Relaxed structures: AgMo on amorphous SiO2

The learned potential PET-MAD made the oxide and the electrode by melting and quenching. DFT then relaxed the atoms toward forces of 0.1 eV/Å.

A periodic stack of oxide and electrode (Ag37Mo37O68Si34), relaxed in r2SCAN:
176
Lattice="10.5 0 0 0 10.5 0 0 0 26.2322" pbc="T T T"
Si 5.185 1.179 0.03
Si 2.04 7.385 0.134
O 6.308 7.813 0.181
O 3.79 1.909 0.338
O 1.568 5.836 0.286
Si 4.833 8.542 0.336
O 8.782 8.938 0.374
O 8.095 3.26 0.565
Si 2.567 2.647 1.082
Si 7.687 7.985 1.06
O 6.275 1.424 1.19
O 1.64 8.362 1.37
O 8.492 6.636 1.553
Si 7.611 2.167 1.727
O 1.622 1.628 1.898
O 4.489 8.689 1.898
O 8.719 1.025 2.108
O 3.18 3.728 2.134
O 7.151 8.657 2.42
Si 1.375 8.92 2.893
O 10.304 9.435 2.879
Si 5.639 8.824 2.985
Si 8.78 6.265 3.103
O 7.202 2.853 3.151
Si 9.388 0.212 3.375
Si 1.554 1.271 3.479
O 2.161 10.238 3.492
O 9.955 5.173 3.577
O 5.652 10.282 3.652
Si 3.321 3.689 3.756
O 7.389 5.798 3.801
O 1.937 7.683 3.8
O 0.019 1.21 4.023
O 5.326 7.626 3.989
O 4.818 3.281 4.186
O 9.432 7.376 4.169
O 2.354 2.457 4.265
O 2.999 5.186 4.313
Si 6.334 2.865 4.535
O 8.221 10.32 4.466
Si 2.494 6.622 4.904
Si 6.646 10.432 4.936
Si 10.113 6.095 4.987
O 6.407 1.469 5.382
Si 7.367 5.504 5.415
O 6.927 3.962 5.574
Si 5.299 7.7 5.597
O 1.068 6.228 5.669
O 3.691 7.299 5.835
O 6.057 9.187 5.9
O 8.904 5.646 6.009
O 6.305 6.521 6.118
Ag 0.913 10.019 7.05
Ag 4.319 3.368 7.668
Ag 9.175 8.569 7.776
Ag 1.617 4.058 8.013
Ag 8.292 3.387 8.217
Ag 2.714 1.179 8.491
Ag 0.039 1.796 8.455
Ag 5.15 10.394 8.477
Ag 6.499 8.008 8.704
Ag 2.887 8.803 8.673
Ag 8.049 0.522 8.753
Ag 3.493 5.92 8.842
Ag 6.133 5.101 9.056
Ag 8.729 6.093 9.074
Ag 0.853 6.969 9.374
Ag 5.998 2.299 9.566
Mo 0.279 9.788 9.784
Mo 3.208 3.315 10.327
Mo 0.103 3.866 10.336
Mo 8.592 8.888 10.54
Mo 4.492 7.684 10.78
Mo 8.197 3.893 10.978
Mo 6.374 10.19 11.051
Mo 1.373 1.108 11.202
Mo 3.916 0.471 11.258
Mo 6.74 6.881 11.342
Mo 9.247 1.535 11.367
Mo 2.065 5.337 11.379
Mo 4.956 4.577 11.564
Mo 2.277 8.589 11.552
Mo 9.701 6.541 11.7
Mo 6.106 2.196 12.332
Mo 10.344 9.407 12.373
Mo 2.824 2.87 12.819
Mo 10.421 4.164 12.872
Mo 5.306 8.754 12.922
Mo 7.216 5.093 13.014
Mo 3.773 6.278 12.981
Mo 7.776 0.051 13.114
Mo 0.934 7.067 13.389
Mo 2.141 10.299 13.39
Mo 8.175 7.854 13.47
Mo 4.671 0.699 13.735
Mo 0.053 1.326 13.791
Mo 8.34 2.762 13.806
Mo 4.939 3.7 14.056
Mo 1.963 4.802 14.301
Mo 9.212 5.678 14.577
Ag 5.903 6.612 14.91
Mo 9.936 9.02 14.865
Ag 3.459 8.445 15.078
Mo 6.774 9.485 15.068
Mo 6.465 1.749 15.482
Ag 2.664 2.159 15.531
Mo 8.85 0.621 15.701
Mo 7.326 4.09 15.669
Ag 10.327 3.3 15.775
Ag 0.763 6.811 16.249
Ag 1.511 10.303 16.187
Ag 3.706 5.883 16.383
Ag 8.086 7.521 16.606
Ag 4.375 0.2 16.769
Ag 4.721 3.281 17.105
Ag 5.343 8.113 17.328
Ag 1.786 4.192 17.425
Ag 9.188 5.189 17.581
Ag 6.324 5.52 17.808
Ag 2.535 8.247 17.771
Ag 10.07 9.096 17.827
Ag 7.105 10.275 17.781
Ag 0.143 1.469 17.889
Ag 8.024 2.558 17.89
Ag 0.784 6.367 18.981
Ag 10.38 3.711 19.49
O 3.103 9.623 20.056
O 3.114 1.979 20.218
O 4.407 4.465 20.233
O 7.623 0.322 20.33
O 4.804 7.212 20.392
O 9.727 9.028 20.485
O 5.588 2.186 20.8
Si 4.303 8.736 20.772
Si 2.733 0.534 20.85
Si 4.178 3.001 20.934
O 5.394 9.955 20.856
O 1.124 0.479 21.012
Si 6.281 0.79 21.159
Si 4.702 5.767 21.197
Si 8.38 9.671 21.203
Si 0.163 9.842 21.603
O 7.327 8.618 21.854
O 6.006 5.293 22.123
O 3.429 5.839 22.219
O 3.499 0.522 22.315
O 3.734 8.467 22.274
O 9.323 10.459 22.317
O 3.645 3.293 22.46
O 0.942 8.902 22.647
O 6.866 1.003 22.665
Si 3.362 4.655 23.335
Si 3.891 9.736 23.256
Si 6.723 8.512 23.382
O 5.478 9.569 23.681
Si 6.074 5.512 23.776
O 6.063 7.122 23.787
O 8.214 2.793 24.147
O 1.944 4.708 24.115
Si 7.213 1.521 24.154
O 8.107 8.648 24.198
Si 1.207 9.15 24.229
O 4.66 4.888 24.326
O 2.71 9.784 24.383
O 7.311 5.031 24.745
O 10.456 9.987 24.844
O 5.787 1.805 24.885
O 1.22 7.762 25.02
O 7.998 0.493 25.128
Si 8.896 9.667 25.169
Si 8.418 3.925 25.302
O 9.953 4.53 25.3
Si 1.088 4.627 25.514
O 3.633 7.608 26.005
O 4.912 10.088 26.093
O 1.585 3.275 26.218

A periodic stack of oxide and electrode (Ag37Mo37O68Si34), relaxed in r2SCAN:
176
Lattice="10.5 0 0 0 10.5 0 0 0 27.2407" pbc="T T T"
O 3.884 1.049 0.116
O 1.619 6.925 0.143
O 3.01 4.658 0.561
O 5.572 9.603 0.903
Si 6.994 8.864 1.064
O 10.399 8.747 1.213
Si 4.555 0.275 1.341
O 8.131 9.959 1.387
Si 0.805 7.429 1.464
O 1.919 2.502 1.88
O 10.387 6.152 1.896
O 10.27 0.834 2.004
Si 2.784 3.897 1.988
O 3.31 10.002 2.033
Si 9.587 9.868 2.08
O 5.352 1.38 2.199
O 6.874 7.75 2.266
Si 0.539 2.097 2.668
O 10.197 3.513 2.732
O 4.174 3.618 2.725
O 1.799 7.895 2.67
O 1.921 4.886 2.928
Si 0.309 5.012 2.981
O 4.336 7.716 3.015
Si 3.093 8.768 3.05
Si 5.043 2.424 3.392
Si 5.834 8.103 3.456
O 9.38 9.36 3.611
O 5.96 9.748 3.732
O 6.375 3.1 3.986
O 0.876 1.591 4.173
O 10.47 5.628 4.414
O 4.155 1.581 4.488
O 3.015 9.498 4.497
O 7.86 5.365 4.675
O 6.125 7.81 5.056
Si 7.043 3.99 5.198
Si 9.214 9.235 5.22
Si 3.624 0.283 5.299
Si 9.203 5.997 5.332
Si 6.234 9.458 5.338
O 9.263 7.625 5.596
Si 0.758 1.098 5.71
O 8.251 3.011 5.76
O 7.758 9.804 5.755
O 10.361 10.22 5.85
O 4.974 10.185 6.115
O 2.319 0.777 6.173
O 5.982 4.428 6.273
O 0.124 2.345 6.558
O 9.519 5.075 6.678
Si 9.324 3.325 6.962
Ag 1.739 4.421 7.582
Ag 4.526 3.54 7.679
Ag 1.266 7.301 7.879
Ag 6.514 5.824 8.152
Ag 5.129 8.712 8.496
Ag 2.992 0.394 8.73
Ag 3.742 6.065 8.654
Ag 7.683 3.133 8.847
Mo 9.524 5.335 8.892
Ag 0.6 9.592 9.197
Ag 5.451 1.555 9.399
Ag 8.232 7.793 9.395
Ag 9.142 0.918 9.751
Mo 2.849 3.288 9.878
Mo 1.231 5.689 10.087
Ag 2.838 8.285 10.175
Mo 10.254 3.505 10.348
Mo 5.504 4.173 10.463
Ag 6.76 9.91 10.463
Mo 5.603 7.035 10.636
Mo 1.402 1.55 10.79
Mo 7.745 5.177 10.893
Ag 4.062 0.14 11.348
Ag 9.578 9.266 11.452
Mo 7.367 2.25 11.593
Mo 3.273 5.588 11.569
Mo 9.796 6.317 11.711
Mo 4.117 2.844 12.016
Mo 7.397 7.661 12.207
Mo 1.388 3.954 12.378
Ag 1.63 9.726 12.431
Mo 4.473 8.172 12.591
Mo 10.111 1.391 12.665
Mo 1.474 7.099 12.654
Mo 9.171 3.769 12.853
Mo 5.449 5.697 12.931
Ag 7.403 10.248 13.153
Mo 2.205 1.761 13.477
Mo 6.488 3.427 13.46
Mo 7.872 5.878 13.923
Ag 5.068 0.857 13.964
Mo 9.523 8.238 14.143
Mo 3.618 3.927 14.306
Mo 0.191 5.519 14.384
Mo 3.246 6.648 14.368
Mo 8.559 1.882 14.584
Ag 3.106 9.589 14.758
Mo 5.918 7.859 14.861
Ag 0.461 0.034 15.121
Mo 0.612 2.952 15.06
Mo 8.578 4.05 15.684
Mo 1.065 7.495 15.66
Mo 5.586 5.525 15.806
Ag 7.755 9.908 15.892
Ag 5.94 2.572 15.98
Ag 3.095 1.682 16.108
Mo 8.633 6.956 16.05
Mo 2.676 5.048 16.398
Mo 3.989 7.78 16.666
Mo 0.083 5.603 17.037
Ag 5.229 10.473 17.147
Ag 9.508 1.533 17.238
Ag 10.134 9.24 17.43
Ag 2.32 10.017 17.612
Ag 1.299 2.999 17.802
Ag 6.607 7.883 17.801
Mo 4.459 5.902 18.006
Ag 4.278 3.115 18.086
Ag 7.347 5.12 18.066
Ag 7.116 2.361 18.393
Ag 1.792 7.299 18.517
Ag 7.805 10.207 18.683
Ag 9.153 7.21 18.889
Ag 4.265 8.731 19.235
O 0.456 3.937 20.064
O 2.757 2.847 20.851
O 5.271 1.733 21.038
Si 1.166 2.859 21.126
O 6.379 6.409 21.057
O 0.584 1.347 21.151
Si 10.483 4.902 21.345
O 0.339 9.054 21.27
O 8.865 4.972 21.36
Si 4.199 2.903 21.551
O 4.836 4.367 21.57
O 0.55 6.401 21.679
Si 7.818 6.121 21.835
O 8.69 7.484 21.928
Si 0.482 0 22.049
Si 10.294 7.772 22.128
Si 5.552 5.626 22.276
O 0.722 3.843 22.377
Si 5.202 1.048 22.54
O 4.466 10.105 22.613
O 1.832 10.417 22.943
O 9.621 0.033 22.963
O 4.128 2.224 23.047
O 6.978 5.455 23.111
O 4.438 6.324 23.184
O 6.562 1.114 23.402
Si 3.189 9.89 23.631
O 10.436 8.21 23.713
O 3.08 8.337 24.048
Si 9.474 9.457 24.201
O 8.025 8.767 24.413
O 0.19 2.383 24.489
Si 4.117 7.183 24.524
O 3.523 0.232 24.951
Si 6.653 1.27 25.033
O 5.512 7.875 24.992
O 8.118 1.856 25.43
Si 9.719 1.544 25.548
O 5.361 2.13 25.52
Si 6.792 8.738 25.47
O 9.877 10.403 25.477
O 3.421 6.227 25.638
O 2.641 2.582 25.68
Si 1.094 3.045 25.727
O 6.428 10.302 25.666
Si 3.858 1.536 25.841
O 1.201 4.663 25.933
Si 2.314 5.625 26.683
O 0.054 2.265 26.797
O 7.294 8.138 26.889

A periodic stack of oxide and electrode (Ag37Mo37O68Si34), relaxed in r2SCAN:
176
Lattice="10.5 0 0 0 10.5 0 0 0 27.3609" pbc="T T T"
Si 2.427 6.176 0.094
O 0.179 2.883 0.369
Si 1.177 10.373 0.366
O 0.854 6.337 0.504
Si 10.329 7.604 0.517
O 0.675 8.929 0.837
O 3.261 5.381 1.254
O 5.712 9.138 1.266
Si 3.411 3.755 1.419
O 1.222 0.851 1.646
O 9.156 7.525 1.62
Si 0.748 2.393 1.824
O 4.703 3.162 2.166
O 2.057 3.271 2.17
O 6.422 1.074 2.318
Si 6.22 9.958 2.57
O 10.076 2.507 2.941
O 7.689 9.333 3.009
Si 5.743 2.348 3.09
Si 8.812 8.139 3.077
O 4.941 9.815 3.582
O 6.758 3.481 3.669
O 10.28 8.44 3.783
O 8.161 6.934 3.928
O 9.788 4.786 4.19
O 2.61 0.905 4.383
O 5.063 1.684 4.411
Si 9.919 3.177 4.42
O 4.048 4.987 4.404
Si 4.141 0.337 4.592
O 1.76 6.506 4.566
Si 8.942 5.951 4.939
Si 0.694 7.716 4.95
O 0.783 2.81 5.173
Si 7.177 3.743 5.225
Si 3.237 6.199 5.206
O 8.548 2.779 5.299
Si 1.991 1.81 5.641
O 3.887 7.617 5.56
O 7.746 5.193 5.719
O 1.572 8.811 5.73
Si 4.199 4.05 5.793
O 10.007 6.878 5.786
O 3.27 2.779 6.025
O 4.051 10.1 6.033
O 5.774 3.682 6.09
Si 3.116 8.788 6.515
O 3.41 5.278 6.612
O 1.552 1.009 6.918
Ag 6.358 0.175 8.199
Ag 8.585 2.099 8.172
Ag 0.224 10.24 8.172
Ag 10.37 6.992 8.258
Ag 2.096 5.302 8.464
Ag 8.325 8.791 8.513
Ag 7.129 4.45 8.738
Ag 1.284 2.343 8.84
Ag 2.293 8.293 8.823
Ag 3.936 1.633 8.945
Ag 6.002 7.161 9.309
Ag 10.049 4.326 9.382
Ag 4.471 9.454 9.866
Ag 8.436 6.391 10.196
Mo 9.19 0.699 10.457
Mo 5.047 3.879 10.523
Mo 6.221 1.52 10.589
Mo 10.466 8.929 10.636
Mo 3.675 6.159 10.674
Mo 1.793 0.324 10.82
Mo 0.891 6.58 10.904
Mo 7.214 9.573 10.928
Mo 8.203 2.996 11.01
Mo 1.997 4.155 10.983
Mo 3.466 2.21 11.748
Mo 2.466 8.633 11.93
Mo 0.311 2.099 12.041
Mo 5.002 7.484 12.081
Ag 7.012 5.389 12.331
Mo 8.759 8.005 12.35
Mo 10.163 5.069 12.386
Mo 4.782 10.46 12.462
Mo 7.983 0.56 12.927
Mo 4.383 4.522 12.889
Mo 6.153 2.56 12.988
Mo 0.055 10.139 12.982
Mo 2.426 6.25 13.208
Mo 2.466 0.483 13.597
Mo 6.641 8.704 13.624
Mo 8.636 3.435 13.719
Mo 1.826 3.499 13.66
Mo 0.28 7.683 13.87
Ag 3.807 8.628 14.441
Mo 3.942 2.187 14.644
Mo 5.197 6.21 14.646
Mo 10.307 1.829 14.691
Ag 8.126 6.327 14.682
Mo 5.677 0.366 14.86
Mo 0.354 5.033 14.893
Mo 8.626 9.617 14.981
Mo 6.288 3.87 15.113
Mo 7.866 1.534 15.495
Mo 3.39 4.846 15.568
Mo 2.063 6.895 15.698
Ag 1.048 9.7 15.721
Ag 6.14 8.262 16.308
Ag 8.835 4.224 16.5
Ag 1.813 2.727 16.568
Ag 9.787 7.257 16.718
Ag 3.746 9.537 17.055
Ag 6.469 5.671 17.228
Ag 4.356 1.652 17.367
Ag 6.716 0.044 17.722
Ag 9.854 2.037 17.654
Ag 1.17 5.226 17.849
Ag 9.499 9.849 17.754
Ag 6.804 2.919 17.876
Ag 4.01 6.908 17.915
Ag 1.666 0.496 18.168
Ag 4.095 4.207 18.226
Ag 1.478 8.179 18.226
Ag 7.586 7.971 18.612
Ag 8.868 5.561 18.863
Ag 6.028 5.818 19.816
O 7.46 2.212 20.185
O 9.83 3.224 20.699
O 9.919 0.554 20.751
Si 8.957 1.867 20.908
O 10.469 8.312 21.02
O 0.529 5.619 21.304
O 5.538 0.905 21.446
Si 6.674 2.049 21.658
Si 10.168 9.76 21.744
Si 10.323 4.242 21.851
Si 0.527 7.108 21.99
O 8.152 1.717 22.34
O 2.004 7.594 22.475
O 8.756 9.566 22.477
O 3.638 9.708 22.491
O 6.014 3.128 22.696
O 0.966 9.979 22.734
Si 4.91 0.153 22.764
O 0.815 3.37 22.799
O 9.067 4.701 22.801
Si 2.284 9.067 23.131
O 10.062 7.029 23.308
O 6.195 9.854 23.329
Si 7.762 9.715 23.72
O 4.458 1.335 23.793
Si 9.488 5.688 24.04
Si 5.354 2.66 24.133
Si 0.722 3.465 24.419
O 7.827 8.351 24.529
O 8.244 0.414 24.678
O 2.495 8.902 24.731
O 4.52 3.857 24.808
O 0.255 4.983 24.773
O 10.124 2.501 25.076
O 2.119 3.027 25.051
O 8.295 5.949 25.096
O 6.422 2.205 25.246
Si 3.257 3.856 25.823
Si 8.145 7.426 25.778
Si 7.427 1.123 25.876
O 2.705 5.346 26.086
O 4.793 9.032 26.054
Si 3.197 8.943 26.196
O 9.586 7.736 26.447
Si 9.983 1.963 26.588
O 0.129 0.482 26.658
O 6.798 10.425 26.729
O 6.944 7.689 26.83
O 8.405 1.907 26.883
O 2.622 10.218 27.014
O 2.954 7.651 27.125
Si 6.058 9.043 27.059
O 3.537 3.163 27.257

A periodic stack of oxide and electrode (Ag37Mo37O68Si34), relaxed in r2SCAN:
176
Lattice="10.5 0 0 0 10.5 0 0 0 26.6911" pbc="T T T"
Si 1.5 2.082 0.021
O 3.496 8.496 0.062
Si 7.416 3.73 0.281
O 6.117 4.68 0.369
O 0.058 2.476 0.666
O 8.743 4.457 0.846
Si 4.631 5.165 0.785
O 8.846 9.253 1.031
O 2.564 1.863 1.183
O 7.224 2.404 1.189
O 0.77 4.956 1.28
Si 10.109 3.835 1.432
Si 3.517 7.8 1.54
O 4.607 6.59 1.575
O 3.949 4.053 1.732
O 2.061 7.198 1.876
O 4.948 1.63 2.1
O 9.915 7.056 2.082
Si 3.617 2.542 2.194
Si 0.823 6.264 2.244
Si 9.321 8.527 2.392
Si 6.452 2.001 2.55
O 3.856 8.957 2.593
O 9.933 3.58 3.033
O 0.002 9.271 3.193
O 7.292 0.852 3.336
O 7.98 8.537 3.302
O 6.297 3.248 3.606
O 7.251 6.034 3.641
O 2.976 2.614 3.674
O 0.919 5.656 3.76
O 0.84 1.078 3.887
Si 4.314 9.169 4.124
Si 7.04 7.588 4.166
Si 0.055 4.39 4.299
O 5.566 8.144 4.343
O 4.756 0.213 4.36
Si 0.17 10.228 4.491
Si 1.85 2.052 4.694
Si 7.827 0.773 4.888
O 9.185 0.009 5.042
Si 7.852 5.609 5.114
Si 6.536 3.132 5.21
O 0.966 3.373 5.19
O 9.323 4.975 5.188
O 3.153 8.948 5.195
O 7.935 2.32 5.399
O 7.701 7.165 5.661
O 6.764 4.616 5.813
O 0.93 9.694 5.79
O 6.757 0.077 5.903
Si 5.213 0.654 5.869
O 2.459 1.203 5.911
O 5.345 2.297 5.925
Si 2.535 10.031 6.375
O 4.272 10.457 6.953
Ag 0.256 3.661 7.669
Ag 7.579 8.004 8.001
Ag 2.444 8.254 8.143
Ag 6.673 5.236 8.189
Ag 10.242 9.065 8.364
Ag 2.038 5.557 8.575
Ag 9.41 5.966 8.624
Ag 7.618 0.17 8.919
Ag 0.051 1.3 9.049
Ag 5.456 2.412 9.131
Ag 8.297 2.937 9.158
Ag 4.922 9.882 9.17
Ag 2.663 2.724 9.373
Ag 4.446 5.04 9.692
Ag 5.846 7.434 10.106
Mo 2.064 10.103 10.147
Mo 0.188 4.141 10.434
Mo 0.672 7.157 10.44
Mo 8.668 8.344 10.583
Ag 7.358 5.019 10.745
Mo 3.111 7.955 10.981
Mo 9.108 0.389 11.264
Mo 4.084 0.662 11.471
Mo 6.735 2.021 11.54
Mo 1.388 1.744 11.643
Mo 2.219 4.857 11.552
Mo 6.699 9.943 11.741
Mo 4.444 3.221 11.995
Mo 0.537 9.182 12.005
Mo 9.195 2.995 12.079
Mo 9.833 6.122 12.199
Mo 4.801 5.817 12.448
Mo 7.284 7.244 12.548
Mo 4.808 8.496 12.975
Mo 2.067 7.01 13.098
Mo 2.62 10.003 13.221
Mo 0.656 4.141 13.39
Mo 7.6 4.452 13.396
Mo 8.834 9.064 13.484
Mo 0.126 1.025 13.677
Mo 7.75 1.274 13.783
Mo 2.745 2.386 13.762
Mo 4.992 0.654 13.927
Mo 5.55 3.184 14.28
Mo 3.293 4.861 14.455
Mo 5.818 6.118 14.586
Mo 6.682 9.239 14.653
Ag 8.765 6.43 14.9
Mo 0.79 8.97 14.936
Mo 9 3.098 15.003
Mo 3.706 7.625 15.011
Ag 0.955 6.138 15.501
Mo 0.988 2.588 15.634
Mo 9.208 10.459 15.551
Mo 2.096 0.254 15.849
Ag 6.651 1.593 16.348
Ag 3.883 2.579 16.535
Ag 7.041 4.423 16.614
Ag 4.781 10.091 16.638
Ag 6.628 7.499 16.837
Ag 9.463 7.877 17.08
Ag 4.53 5.61 17.157
Ag 9.74 4.629 17.283
Ag 2.07 7.913 17.414
Ag 2.031 4.616 17.513
Ag 9.084 1.957 17.694
Ag 7.59 9.901 17.817
Ag 0.175 10.126 18.01
Ag 1.442 2.073 18.298
Ag 4.67 8.099 18.576
Ag 2.903 10.281 18.639
Ag 7.951 6.176 18.781
Ag 0.265 6.459 19.045
Ag 2.931 6.286 19.558
O 5.031 3.683 19.859
O 7.64 3.025 20.779
O 2.735 1.975 20.909
O 10.479 3.048 20.959
Si 3.875 3.209 20.965
Si 6.204 3.767 21.062
O 2.603 4.274 21.215
O 9.143 0.844 21.307
O 0.029 8.925 21.308
Si 9.011 2.458 21.49
Si 1.534 3.013 21.497
O 6.499 5.295 21.552
O 8.642 6.809 21.625
O 5.087 3.075 22.103
Si 9.873 10.197 22.171
Si 9.69 7.859 22.262
Si 7.431 6.184 22.537
O 8.89 9.142 22.974
O 8.767 2.75 23.057
O 1.371 2.755 23.079
O 0.385 0.357 23.25
O 6.741 7.453 23.266
O 0.071 7.054 23.357
O 8.046 5.227 23.673
O 2.261 4.963 23.893
Si 8.697 3.861 24.229
Si 1.279 3.763 24.325
O 3.342 7.249 24.383
O 5.009 9.25 24.421
O 10.235 4.15 24.642
Si 6.374 8.312 24.59
O 1.178 8.924 24.817
Si 0.57 10.412 24.809
Si 0.389 7.512 24.893
Si 2.696 5.951 25.076
O 7.77 3.33 25.435
Si 4.238 8.156 25.368
O 7.414 9.207 25.397
O 9.634 10.427 25.537
O 1.514 0.808 25.728
O 1.93 3.259 25.7
O 1.281 6.456 25.707
O 5.637 7.313 25.666
O 9.514 7.741 25.697
Si 8.836 9.157 26.12
O 3.689 5.341 26.169

A periodic stack of oxide and electrode (Ag37Mo37O68Si34), relaxed in r2SCAN:
176
Lattice="10.5 0 0 0 10.5 0 0 0 27.1216" pbc="T T T"
O 5.875 4.297 0.079
Si 0.893 5.966 0.251
O 1.526 1.674 0.438
Si 0.589 3.019 0.585
O 4.768 7.941 0.699
O 7.514 9.476 0.744
O 1.129 4.498 0.913
O 1.054 9.608 0.957
O 0.43 7.052 1.367
Si 5.777 5.019 1.509
O 4.287 5.624 1.724
O 7.014 6.137 1.652
O 9.986 2.783 1.763
Si 4.125 7.236 1.995
Si 1.149 8.367 2.006
Si 7.639 9.974 2.245
O 6.482 0.654 2.279
O 2.663 7.861 2.279
O 9.133 0.049 2.528
O 6.358 4.213 2.842
O 9.02 4.899 3.088
Si 7.495 5.419 3.069
Si 9.795 3.485 3.213
O 5.004 7.503 3.296
O 7.376 8.789 3.334
O 0.453 8.91 3.386
Si 5.687 0.9 3.639
Si 10.224 10.335 3.724
O 0.917 0.969 3.877
O 4.327 1.742 3.926
O 0.759 3.592 3.945
Si 6.331 7.806 4.145
O 8.916 2.545 4.185
O 5.287 9.938 4.212
O 7.195 6.414 4.304
O 6.758 1.482 4.693
Si 1.114 2.288 4.857
O 9.341 0.067 5.099
Si 3.896 1.628 5.525
Si 9.124 1.642 5.531
O 2.525 2.428 5.605
O 5.776 8.126 5.684
Si 5.159 9.635 5.832
O 3.775 0.055 6.047
O 0.061 2.147 6.094
Si 6.511 1.498 6.3
O 5.093 2.304 6.451
O 8.021 1.941 6.707
O 6.261 10.455 6.736
Ag 0.088 6.62 7.657
Ag 4.79 4.937 8.04
Ag 7.559 5.657 8.007
Ag 2.889 7.068 8.097
Ag 1.879 4.464 8.256
Ag 1.496 1.215 8.653
Ag 5.599 7.548 8.718
Ag 7.863 2.925 9.011
Ag 0.886 8.855 9.1
Ag 3.639 9.61 9.091
Ag 9.271 0.209 9.349
Ag 9.757 4.961 9.622
Ag 8.739 7.76 9.576
Ag 6.426 10.051 9.671
Ag 5.3 3.184 10.093
Ag 1.477 6.338 10.447
Ag 10.287 2.51 10.538
Ag 2.428 3.103 10.527
Ag 4.254 5.948 10.644
Mo 7.172 5.111 10.832
Ag 1.706 0.012 11.142
Ag 4.244 0.984 11.214
Mo 7.588 1.595 11.425
Mo 6.45 7.611 11.432
Mo 3.969 8.659 11.829
Mo 8.61 9.543 11.852
Mo 8.976 6.292 12.109
Mo 0.341 8.204 12.235
Ag 3.572 4.3 12.648
Mo 6.285 10.065 12.566
Mo 8.421 3.51 12.714
Mo 0.495 4.665 12.674
Mo 10.285 1.057 12.864
Mo 5.666 2.677 13.109
Mo 2.496 6.834 13.059
Mo 6.257 5.668 13.159
Mo 2.169 2.01 13.319
Mo 7.881 8.02 13.797
Mo 2.014 9.307 13.905
Mo 4.871 8.102 14.019
Mo 4.405 0.469 14.117
Mo 7.681 0.982 14.218
Mo 0.091 7.1 14.461
Mo 9.751 9.908 14.606
Mo 9.919 2.687 14.696
Mo 1.612 4.376 14.751
Mo 8.826 5.325 14.814
Mo 6.852 3.61 14.939
Mo 4.412 5.573 15.024
Mo 3.834 3.04 15.308
Mo 1.586 0.989 15.44
Mo 6.658 9.593 15.586
Mo 6.794 6.538 15.829
Mo 2.622 7.102 15.764
Mo 3.468 9.759 16.095
Mo 5.542 1.538 16.175
Mo 8.746 8.069 16.465
Mo 0.794 8.64 16.472
Mo 4.926 7.799 16.825
Ag 0.346 5.884 17.082
Ag 9.857 0.51 17.204
Ag 8.125 2.544 17.156
Ag 0.659 3.065 17.238
Ag 5.616 4.358 17.408
Ag 2.92 4.887 17.529
Ag 8.275 5.227 17.798
Ag 3.335 2.036 17.874
Ag 7.485 10.252 18.277
Ag 2.622 7.703 18.539
Ag 1.769 10.357 18.49
Ag 4.727 10.039 18.605
Ag 7.004 7.561 18.691
Ag 5.995 2.038 18.943
Ag 9.956 8.489 18.938
O 8.95 4.182 19.964
O 0.853 5.476 20.329
O 0.91 2.754 20.37
Si 0.009 4.092 20.584
O 2.085 0.334 21.303
O 2.139 7.941 21.37
Si 8.358 4.482 21.515
Si 1.555 6.377 21.538
Si 1.184 1.699 21.604
O 9.234 8.519 21.617
O 8.251 6.094 21.672
O 10.195 0.973 21.792
O 7.029 3.75 22.057
O 9.829 4.018 22.12
O 2.693 5.327 22.056
Si 1.992 9.409 22.157
Si 9.683 9.981 22.292
O 0.314 6.581 22.54
Si 9.281 7.088 22.45
O 1.962 2.719 22.7
O 4.479 3.493 22.91
Si 2.938 4.035 23.039
O 0.569 9.454 22.977
O 8.284 10.271 23.023
Si 6.044 3.212 23.262
O 3.054 9.608 23.357
O 6.393 1.626 23.495
O 8.839 7.028 23.997
Si 7.683 0.824 24.071
O 8.89 1.872 24.4
O 2.704 4.787 24.5
O 6.382 3.967 24.639
O 2.187 7.57 24.627
Si 2.638 9.144 24.86
Si 2.9 6.226 25.257
O 4.474 6.582 25.444
O 7.43 10.495 25.439
Si 8.995 6.68 25.57
O 1.593 10.155 25.61
O 3.986 9.176 25.735
O 6.43 8.181 25.812
Si 9.23 2.106 25.962
O 7.903 5.552 25.989
Si 7.053 4.178 26.089
O 10.389 6.049 26.106
O 10.419 3.16 26.226
Si 4.914 7.947 26.221
O 8.921 8.182 26.199
Si 7.62 9.137 26.319
O 7.898 2.85 26.545
O 9.834 0.699 26.606
O 2.362 6.253 26.781
Si 0.896 0.263 26.96
